Relaxed structures: Fm-3m CoSi2(110) on I-42d AgGaSe2(101)

6 cells of CoSi2(110) on 3 of AgGaSe2(101), with [1-10] along [1-3-1]; the film is strained by −2.4% and −4.0% in the plane and +2.5% along its normal. The learned potential PET-MAD placed the film on the substrate, for up to three pairs of terminations. DFT then relaxed up to 6 Å on each side of the interface, with the rest of the substrate held and the rest of the film rigid, and the same atoms of each slab alone.

The interface (30 Ag, 42 Co, 30 Ga, 60 Se and 84 Si atoms), relaxed in r2SCAN+rVV10:
246
Lattice="8.9723 6.2408 0 -8.9723 6.2408 0 0 0 51.84" pbc="T T F"
Se -1.399 3.966 6.817
Se 4.583 3.966 6.817
Se 1.592 10.207 6.817
Se 1.618 1.597 7.637
Se -1.373 7.838 7.637
Se 4.609 7.838 7.637
Ga -6.334 5.726 7.907
Ga -0.353 5.726 7.907
Ga 5.629 5.726 7.907
Ga -2.99 3.384 8.492
Ga 2.992 3.384 8.492
Ga 0.001 9.625 8.492
Se -4.347 5.357 9.121
Se 1.634 5.357 9.121
Se 7.616 5.357 9.121
Ag 0.161 1.218 9.793
Ag -2.83 7.459 9.793
Ag 3.151 7.459 9.793
Se -1.709 2.935 10.512
Se -4.699 9.176 10.512
Se 1.282 9.176 10.512
Ag -5.982 4.845 11.132
Ag 0 4.845 11.132
Ag 5.981 4.845 11.132
Se -7.477 6.859 11.987
Se -1.495 6.859 11.987
Se 4.486 6.859 11.987
Ga -2.991 2.449 12.482
Ga 2.991 2.449 12.482
Ga 0 8.69 12.482
Se -4.302 4.367 13.138
Se 1.679 4.367 13.138
Se -1.311 10.608 13.138
Ga 0 0.045 13.794
Ga -2.991 6.286 13.794
Ga 2.991 6.286 13.794
Se -1.495 1.875 14.289
Se -4.486 8.116 14.289
Se 1.495 8.116 14.289
Ag 0 3.882 15.107
Ag -2.991 10.123 15.107
Ag 2.991 10.123 15.107
Se -7.661 5.801 15.763
Se -1.679 5.801 15.763
Se 4.302 5.801 15.763
Ag -5.981 7.719 16.419
Ag 0 7.719 16.419
Ag 5.981 7.719 16.419
Se -4.486 3.485 17.237
Se 1.495 3.485 17.237
Se -1.495 9.726 17.237
Ga -2.991 5.315 17.732
Ga 2.991 5.315 17.732
Ga 0 11.556 17.732
Se -1.311 0.993 18.388
Se -4.302 7.234 18.388
Se 1.679 7.234 18.388
Ga 0 2.912 19.044
Ga -2.991 9.152 19.044
Ga 2.991 9.152 19.044
Se -1.495 4.742 19.539
Se 4.486 4.742 19.539
Se 1.495 10.983 19.539
Ag -5.981 6.749 20.357
Ag 0 6.749 20.357
Ag 5.981 6.749 20.357
Se 1.311 2.426 21.013
Se -1.679 8.667 21.013
Se 4.302 8.667 21.013
Ag -2.991 4.345 21.669
Ag 2.991 4.345 21.669
Ag 0 10.586 21.669
Se -4.486 6.352 22.487
Se 1.495 6.352 22.487
Se 7.477 6.352 22.487
Ga 0 1.941 22.982
Ga -2.991 8.182 22.982
Ga 2.991 8.182 22.982
Se -1.311 3.86 23.638
Se 4.67 3.86 23.638
Se 1.679 10.1 23.638
Ga -5.981 5.778 24.294
Ga 0 5.778 24.294
Ga 5.981 5.778 24.294
Se 1.495 1.368 24.789
Se -1.495 7.608 24.789
Se 4.486 7.609 24.789
Ag -2.991 3.374 25.607
Ag 2.991 3.374 25.607
Ag 0 9.615 25.607
Se -4.67 5.293 26.263
Se 1.311 5.293 26.263
Se 7.293 5.293 26.263
Ag 0.012 0.966 26.924
Ag -2.822 7.074 27.019
Ag 3.125 7.102 26.957
Se -4.395 9.124 27.651
Se 1.535 9.098 27.667
Se -1.545 2.903 27.826
Ga -6.063 4.764 28.146
Ga 0.031 4.724 28.249
Ga 5.917 4.835 28.168
Se -7.356 6.653 28.937
Se 4.51 6.549 29.07
Se -1.238 6.627 29.08
Ga 3.087 2.262 29.453
Ga -3.272 2.425 29.499
Ga 0.126 8.579 29.585
Se -1.178 10.654 29.739
Se -4.383 4.517 29.809
Se 1.54 4.011 30.048
Se -4.265 7.892 31.202
Ag -8.536 5.98 31.275
Se 1.791 8.13 31.285
Ag -2.963 10.221 31.418
Ag -2.265 6.006 31.471
Se 5.969 7.837 31.813
Ag 0.155 2.736 32.009
Ag -5.887 4.768 32.001
Ag 3.197 5.044 31.983
Co 1.574 6.92 33.342
Co -4.316 9.072 33.307
Si -3.515 4.888 33.53
Co -1.222 4.876 33.531
Co -7.343 6.92 33.482
Si -5.122 6.926 33.535
Si -0.683 7.024 33.53
Co 4.674 9.003 33.495
Co -1.366 11.095 33.474
Si -1.994 2.839 33.593
Si 2.395 2.796 33.591
Si 0.98 4.785 33.63
Si 5.339 4.964 33.642
Si 3.826 6.925 33.648
Si -1.999 8.952 33.597
Si 2.454 9.032 33.575
Si 0.885 11.057 33.624
Si -0.593 0.702 33.658
Si -5.036 3.801 35.448
Si 3.937 3.786 35.412
Si -6.595 5.915 35.449
Co -4.315 5.933 35.391
Si -2.041 5.866 35.445
Si 0.895 7.904 35.408
Si -3.599 8.049 35.376
Co 1.648 10.008 35.428
Si -0.632 10.093 35.44
Si 0.928 1.693 35.464
Co -1.35 1.752 35.452
Co 1.69 3.793 35.51
Si -0.566 3.869 35.505
Si 2.352 5.936 35.458
Co 4.626 5.936 35.49
Si 6.892 5.871 35.452
Co -1.353 7.984 35.52
Si 5.376 8.044 35.479
Co -4.327 9.023 37.342
Si -0.604 0.745 37.382
Si -2.07 2.746 37.387
Si 2.391 2.8 37.417
Si 0.92 4.825 37.397
Si -3.599 4.918 37.356
Co -1.346 4.865 37.396
Si 5.371 4.9 37.395
Co -7.315 6.923 37.373
Si -5.054 6.905 37.359
Co 1.65 6.947 37.372
Si 3.911 6.927 37.405
Si -0.606 6.977 37.398
Si -2.074 8.994 37.408
Co 4.644 9.047 37.386
Si 2.386 9.058 37.38
Co -1.333 11.11 37.371
Si 0.925 11.053 37.362
Co -1.338 1.746 39.306
Si 0.913 1.712 39.306
Si -5.068 3.792 39.306
Co 1.653 3.826 39.306
Si 3.904 3.792 39.306
Si -0.598 3.858 39.306
Si -6.58 5.939 39.306
Co -4.329 5.907 39.306
Si -2.077 5.872 39.306
Si 2.393 5.939 39.306
Co 4.644 5.906 39.306
Si 6.895 5.872 39.306
Si -3.589 8.019 39.306
Co -1.338 7.987 39.306
Si 0.913 7.953 39.306
Si 5.384 8.019 39.306
Si -0.598 10.099 39.306
Co 1.653 10.067 39.306
Si -0.593 0.733 41.191
Si -2.083 2.756 41.191
Si 2.397 2.813 41.191
Si 0.908 4.836 41.191
Si -3.584 4.893 41.191
Co -1.34 4.864 41.25
Si 5.388 4.893 41.191
Co -7.322 6.945 41.25
Si -5.074 6.916 41.191
Co 1.651 6.945 41.25
Si 3.899 6.916 41.191
Si -0.593 6.974 41.191
Co -4.331 9.025 41.25
Si -2.083 8.997 41.191
Co 4.642 9.025 41.25
Si 2.397 9.054 41.191
Co -1.34 11.105 41.25
Si 0.908 11.077 41.191
Co -1.338 1.747 43.065
Co 1.653 3.827 43.065
Co -4.328 5.907 43.065
Co 4.644 5.907 43.065
Co -1.338 7.987 43.065
Co 1.653 10.068 43.065
Si 0.918 1.708 43.175
Si -5.063 3.789 43.175
Si 3.909 3.789 43.175
Si -0.6 3.865 43.174
Si -6.582 5.946 43.174
Si -2.072 5.869 43.175
Si 2.39 5.946 43.174
Si 6.9 5.869 43.175
Si 0.918 7.949 43.175
Si -3.591 8.026 43.174
Si 5.381 8.026 43.174
Si -0.6 10.106 43.174
Si -0.612 0.761 45.02
Si -2.062 2.728 45.023
Si 2.379 2.841 45.02
Si 0.929 4.808 45.023
Si -3.603 4.921 45.02
Si 5.369 4.921 45.02
Si -5.053 6.888 45.023
Si 3.919 6.888 45.023
Si -0.612 7.002 45.02
Si -2.062 8.969 45.023
Si 2.379 9.082 45.02
Si 0.929 11.049 45.023
Co -1.337 4.863 45.067
Co -7.318 6.944 45.067
Co 1.654 6.943 45.067
Co -4.327 9.024 45.067
Co 4.645 9.024 45.067
Co -1.337 11.104 45.067

The strained slab of Fm-3m CoSi2(110) alone (42 Co and 84 Si atoms), relaxed in r2SCAN+rVV10:
126
Lattice="8.9723 6.2408 0 -8.9723 6.2408 0 0 0 25.6" pbc="T T F"
Si -0.656 0.783 7.035
Si -2.086 2.71 7.035
Si 2.335 2.864 7.035
Si 0.905 4.79 7.035
Si -3.647 4.944 7.035
Co -1.371 4.867 6.966
Si 5.326 4.944 7.035
Co -7.352 6.947 6.966
Si -5.076 6.87 7.035
Co 1.62 6.947 6.966
Si 3.896 6.87 7.035
Si -0.656 7.024 7.035
Co -4.361 9.027 6.966
Si -2.086 8.951 7.035
Co 4.611 9.027 6.966
Si 2.335 9.104 7.035
Si 0.905 11.031 7.035
Co -1.371 11.108 6.966
Si 0.886 1.699 8.893
Si -5.096 3.78 8.893
Si 3.876 3.78 8.893
Si -0.636 3.874 8.893
Si -2.105 5.86 8.893
Si 6.867 5.86 8.893
Si -6.618 5.955 8.893
Si 2.354 5.955 8.893
Si 0.886 7.94 8.893
Si -3.627 8.035 8.893
Si 5.345 8.035 8.893
Si -0.636 10.115 8.893
Co -1.371 1.747 9.004
Co 1.62 3.827 9.004
Co -4.361 5.907 9.004
Co 4.611 5.907 9.004
Co -1.371 7.988 9.004
Co 1.62 10.068 9.004
Co -1.371 4.867 10.849
Co -7.353 6.947 10.849
Co 1.62 6.947 10.849
Co -4.362 9.028 10.849
Co 4.611 9.028 10.849
Co -1.371 11.108 10.849
Si -0.634 0.747 10.886
Si -2.108 2.746 10.885
Si 2.356 2.828 10.886
Si 0.883 4.827 10.885
Si -3.625 4.908 10.886
Si 5.347 4.908 10.886
Si -5.098 6.907 10.885
Si 3.874 6.907 10.885
Si -0.634 6.988 10.886
Si -2.108 8.987 10.885
Si 2.356 9.069 10.886
Si 0.883 11.067 10.885
Co -1.371 1.747 12.799
Si 0.88 1.713 12.799
Si -5.102 3.793 12.799
Co 1.62 3.828 12.799
Si 3.871 3.793 12.799
Si -0.631 3.86 12.799
Si -6.613 5.94 12.799
Co -4.362 5.908 12.799
Si -2.111 5.874 12.799
Si 2.359 5.94 12.799
Co 4.61 5.908 12.799
Si 6.861 5.874 12.799
Si -3.622 8.02 12.799
Co -1.371 7.988 12.799
Si 0.88 7.954 12.799
Si 5.35 8.02 12.799
Si -0.632 10.101 12.799
Co 1.62 10.068 12.799
Si -0.627 0.734 14.684
Si -2.116 2.757 14.684
Si 2.364 2.814 14.684
Si 0.874 4.838 14.684
Si -3.618 4.895 14.684
Co -1.373 4.866 14.743
Si 5.355 4.895 14.684
Co -7.355 6.946 14.743
Si -5.107 6.918 14.684
Co 1.617 6.946 14.743
Si 3.865 6.918 14.684
Si -0.627 6.975 14.684
Co -4.364 9.026 14.743
Si -2.116 8.998 14.684
Co 4.608 9.026 14.743
Si 2.364 9.055 14.684
Co -1.373 11.107 14.743
Si 0.874 11.078 14.684
Co -1.371 1.748 16.558
Co 1.62 3.828 16.558
Co -4.362 5.909 16.558
Co 4.61 5.909 16.558
Co -1.371 7.989 16.558
Co 1.62 10.069 16.558
Si 0.885 1.71 16.668
Si -5.097 3.79 16.668
Si 3.876 3.79 16.668
Si -0.634 3.867 16.667
Si -6.615 5.947 16.667
Si -2.106 5.87 16.668
Si 2.357 5.947 16.667
Si 6.867 5.87 16.668
Si -3.625 8.027 16.667
Si 0.885 7.95 16.668
Si 5.348 8.027 16.667
Si -0.634 10.107 16.667
Si -0.646 0.762 18.513
Si -2.096 2.729 18.515
Si 2.345 2.843 18.513
Si 0.895 4.81 18.515
Si -3.636 4.923 18.513
Si 5.336 4.923 18.513
Si -5.086 6.89 18.515
Si 3.886 6.89 18.515
Si -0.646 7.003 18.513
Si -2.096 8.97 18.515
Si 2.345 9.083 18.513
Si 0.895 11.05 18.515
Co -1.37 4.865 18.56
Co -7.352 6.945 18.56
Co 1.621 6.945 18.56
Co -4.361 9.025 18.56
Co 4.611 9.025 18.56
Co -1.37 11.105 18.56

The interface (30 Ag, 42 Co, 30 Ga, 60 Se and 84 Si atoms), relaxed in r2SCAN+rVV10:
246
Lattice="8.9723 6.2408 0 -8.9723 6.2408 0 0 0 51.2" pbc="T T F"
Se -5.089 6.401 6.508
Se 0.893 6.401 6.508
Se 6.874 6.401 6.508
Ag -3.182 4.954 7.054
Ag 2.8 4.954 7.054
Ag -0.191 11.195 7.054
Ag -0.307 1.465 7.841
Ag -3.298 7.706 7.841
Ag 2.684 7.706 7.841
Se -1.359 3.883 8.334
Se 4.622 3.883 8.334
Se 1.631 10.124 8.334
Ga -5.9 5.856 8.669
Ga 0.081 5.856 8.669
Ga 6.063 5.856 8.669
Se 1.711 1.488 9.443
Se -1.28 7.729 9.443
Se 4.702 7.729 9.443
Ga -2.985 3.444 10.084
Ga 2.996 3.444 10.084
Ga 0.005 9.684 10.084
Se -4.489 5.259 10.568
Se 1.492 5.259 10.568
Se 7.474 5.259 10.568
Ag 0 1.016 11.389
Ag -2.991 7.256 11.389
Ag 2.991 7.256 11.389
Se -1.679 2.934 12.045
Se -4.67 9.175 12.045
Se 1.311 9.175 12.045
Ag -5.981 4.853 12.701
Ag 0 4.853 12.701
Ag 5.981 4.853 12.701
Se -7.477 6.859 13.519
Se -1.495 6.859 13.519
Se 4.486 6.859 13.519
Ga -2.991 2.449 14.014
Ga 2.991 2.449 14.014
Ga 0 8.69 14.014
Se -4.302 4.367 14.67
Se 1.679 4.367 14.67
Se -1.311 10.608 14.67
Ga 0 0.045 15.326
Ga -2.991 6.286 15.326
Ga 2.991 6.286 15.326
Se -1.495 1.875 15.821
Se -4.486 8.116 15.821
Se 1.495 8.116 15.821
Ag 0 3.882 16.639
Ag -2.991 10.123 16.639
Ag 2.991 10.123 16.639
Se -7.661 5.801 17.295
Se -1.679 5.801 17.295
Se 4.302 5.801 17.295
Ag -5.981 7.719 17.951
Ag 0 7.719 17.951
Ag 5.981 7.719 17.951
Se -4.486 3.485 18.769
Se 1.495 3.485 18.769
Se -1.495 9.726 18.769
Ga -2.991 5.315 19.264
Ga 2.991 5.315 19.264
Ga 0 11.556 19.264
Se -1.311 0.993 19.92
Se -4.302 7.234 19.92
Se 1.679 7.234 19.92
Ga 0 2.912 20.576
Ga -2.991 9.152 20.576
Ga 2.991 9.152 20.576
Se -1.495 4.742 21.071
Se 4.486 4.742 21.071
Se 1.495 10.983 21.071
Ag -5.981 6.749 21.889
Ag 0 6.749 21.889
Ag 5.981 6.749 21.889
Se 1.311 2.426 22.545
Se -1.679 8.667 22.545
Se 4.302 8.667 22.545
Ag -2.991 4.345 23.201
Ag 2.991 4.345 23.201
Ag 0 10.586 23.201
Se -4.486 6.352 24.019
Se 1.495 6.352 24.019
Se 7.477 6.352 24.019
Ga 0 1.941 24.514
Ga -2.991 8.182 24.514
Ga 2.991 8.182 24.514
Se -1.311 3.86 25.17
Se 4.67 3.86 25.17
Se 1.679 10.1 25.17
Ga -5.981 5.778 25.826
Ga 0 5.778 25.826
Ga 5.981 5.778 25.826
Se 1.495 1.368 26.321
Se -1.495 7.608 26.321
Se 4.486 7.609 26.321
Ag 2.811 3.524 27.073
Ag -0.011 9.602 27.147
Ag -3.061 3.481 27.157
Se 7.444 5.417 27.716
Se -4.845 5.313 27.862
Se 1.177 5.37 27.866
Ag -2.787 6.834 28.516
Ag 0.203 1.099 28.587
Ag 3.204 7.087 28.566
Se -4.251 9.083 28.803
Se 1.612 9.132 29.172
Se -1.714 2.715 29.326
Ga 6.128 4.618 29.536
Ga -0.251 4.55 29.72
Ga -6.304 4.992 29.864
Se 4.756 6.324 30.574
Se -7.146 7.133 30.647
Se -1.372 6.419 30.713
Ga -5.089 8.747 30.992
Se 1.755 4.351 31.067
Se -4.323 4.458 31.093
Ga 0.667 8.039 31.119
Se -1.138 10.183 31.192
Ga 6.261 8.045 31.436
Co 1.455 1.021 33.046
Co -4.421 3.115 33.045
Co -1.456 5.404 33.049
Co 7.581 5.324 33.096
Co -4.498 9.322 33.147
Si -0.787 1.246 33.189
Si 2.21 3.143 33.224
Si 5.247 5.192 33.177
Si -3.68 5.32 33.203
Si 0.824 5.325 33.156
Si 3.679 7.335 33.243
Co 1.488 7.47 33.193
Si -2.3 9.415 33.185
Si 2.269 9.528 33.25
Si -2.138 3.295 33.301
Si -5.273 7.284 33.321
Si 0.883 11.39 33.269
Si -0.682 7.406 33.408
Co 1.51 4.239 35.023
Co 4.524 6.283 35.009
Si 0.776 2.104 35.069
Co -1.468 2.208 35.125
Si -5.178 4.141 35.06
Si 3.772 4.169 35.068
Si -0.727 4.335 35.073
Co -4.475 6.247 35.092
Si -6.765 6.347 35.093
Si -2.21 6.313 35.104
Si 6.799 6.306 35.058
Si 2.24 6.361 35.095
Si -3.761 8.395 35.124
Si 5.251 8.421 35.066
Co -1.494 8.47 35.102
Si -0.712 10.562 35.079
Si 0.807 8.402 35.168
Co 1.545 10.482 35.234
Co 1.526 1.127 37.017
Si -0.742 1.163 37.019
Co -4.455 3.174 37.004
Si -2.197 3.178 37.04
Si 2.231 3.246 36.995
Co 4.489 3.186 37.024
Si 0.784 5.23 37.003
Si -3.732 5.287 37.04
Co -1.474 5.304 37.009
Si 5.229 5.306 36.995
Co 7.485 5.291 37.01
Si -5.194 7.307 37.014
Co 1.521 7.335 37.043
Si 3.784 7.303 36.986
Si -0.739 7.409 37.019
Si -2.224 9.425 37.044
Si 2.271 9.443 37.08
Si 0.763 11.505 37.074
Si 0.774 2.121 38.946
Co -1.477 2.155 38.946
Si -5.208 4.201 38.946
Co 1.513 4.235 38.946
Si 3.764 4.201 38.946
Si -0.738 4.268 38.946
Si -6.719 6.348 38.946
Co -4.468 6.316 38.946
Si -2.217 6.281 38.946
Si 2.253 6.348 38.946
Co 4.504 6.316 38.946
Si 6.755 6.281 38.946
Si -3.728 8.428 38.946
Co -1.477 8.396 38.946
Si 0.774 8.362 38.946
Si 5.244 8.428 38.946
Si -0.738 10.508 38.946
Co 1.513 10.476 38.946
Si -0.733 1.142 40.831
Si -2.223 3.165 40.831
Si 2.258 3.222 40.831
Si 0.768 5.245 40.831
Si -3.724 5.302 40.831
Si 5.248 5.302 40.831
Si -5.213 7.325 40.831
Si 3.759 7.325 40.831
Si -0.733 7.383 40.831
Si -2.223 9.406 40.831
Si 2.258 9.463 40.831
Si 0.768 11.486 40.831
Co 1.511 1.113 40.89
Co -4.47 3.193 40.89
Co 4.502 3.193 40.89
Co -1.48 5.274 40.89
Co 7.493 5.274 40.89
Co 1.511 7.354 40.89
Co -1.477 2.156 42.705
Co 1.513 4.236 42.705
Co -4.468 6.316 42.705
Co 4.504 6.316 42.705
Co -1.477 8.397 42.705
Co 1.513 10.477 42.705
Si 0.779 2.117 42.815
Si -5.203 4.198 42.815
Si 3.77 4.198 42.815
Si -0.74 4.274 42.814
Si -2.212 6.278 42.815
Si 6.76 6.278 42.815
Si -6.722 6.355 42.814
Si 2.251 6.355 42.814
Si -3.731 8.435 42.814
Si 0.779 8.358 42.815
Si 5.241 8.435 42.814
Si -0.74 10.515 42.814
Co 1.514 1.112 44.707
Si -0.752 1.17 44.66
Si -2.202 3.137 44.662
Co -4.467 3.192 44.707
Co 4.505 3.192 44.707
Si 2.239 3.25 44.66
Si 0.789 5.217 44.662
Si -3.743 5.331 44.66
Co -1.476 5.272 44.707
Si 5.23 5.331 44.66
Co 7.496 5.272 44.707
Si -5.193 7.298 44.662
Si 3.78 7.298 44.662
Si -0.752 7.411 44.66
Co 1.514 7.353 44.707
Si -2.202 9.378 44.662
Si 2.239 9.491 44.66
Si 0.789 11.458 44.662
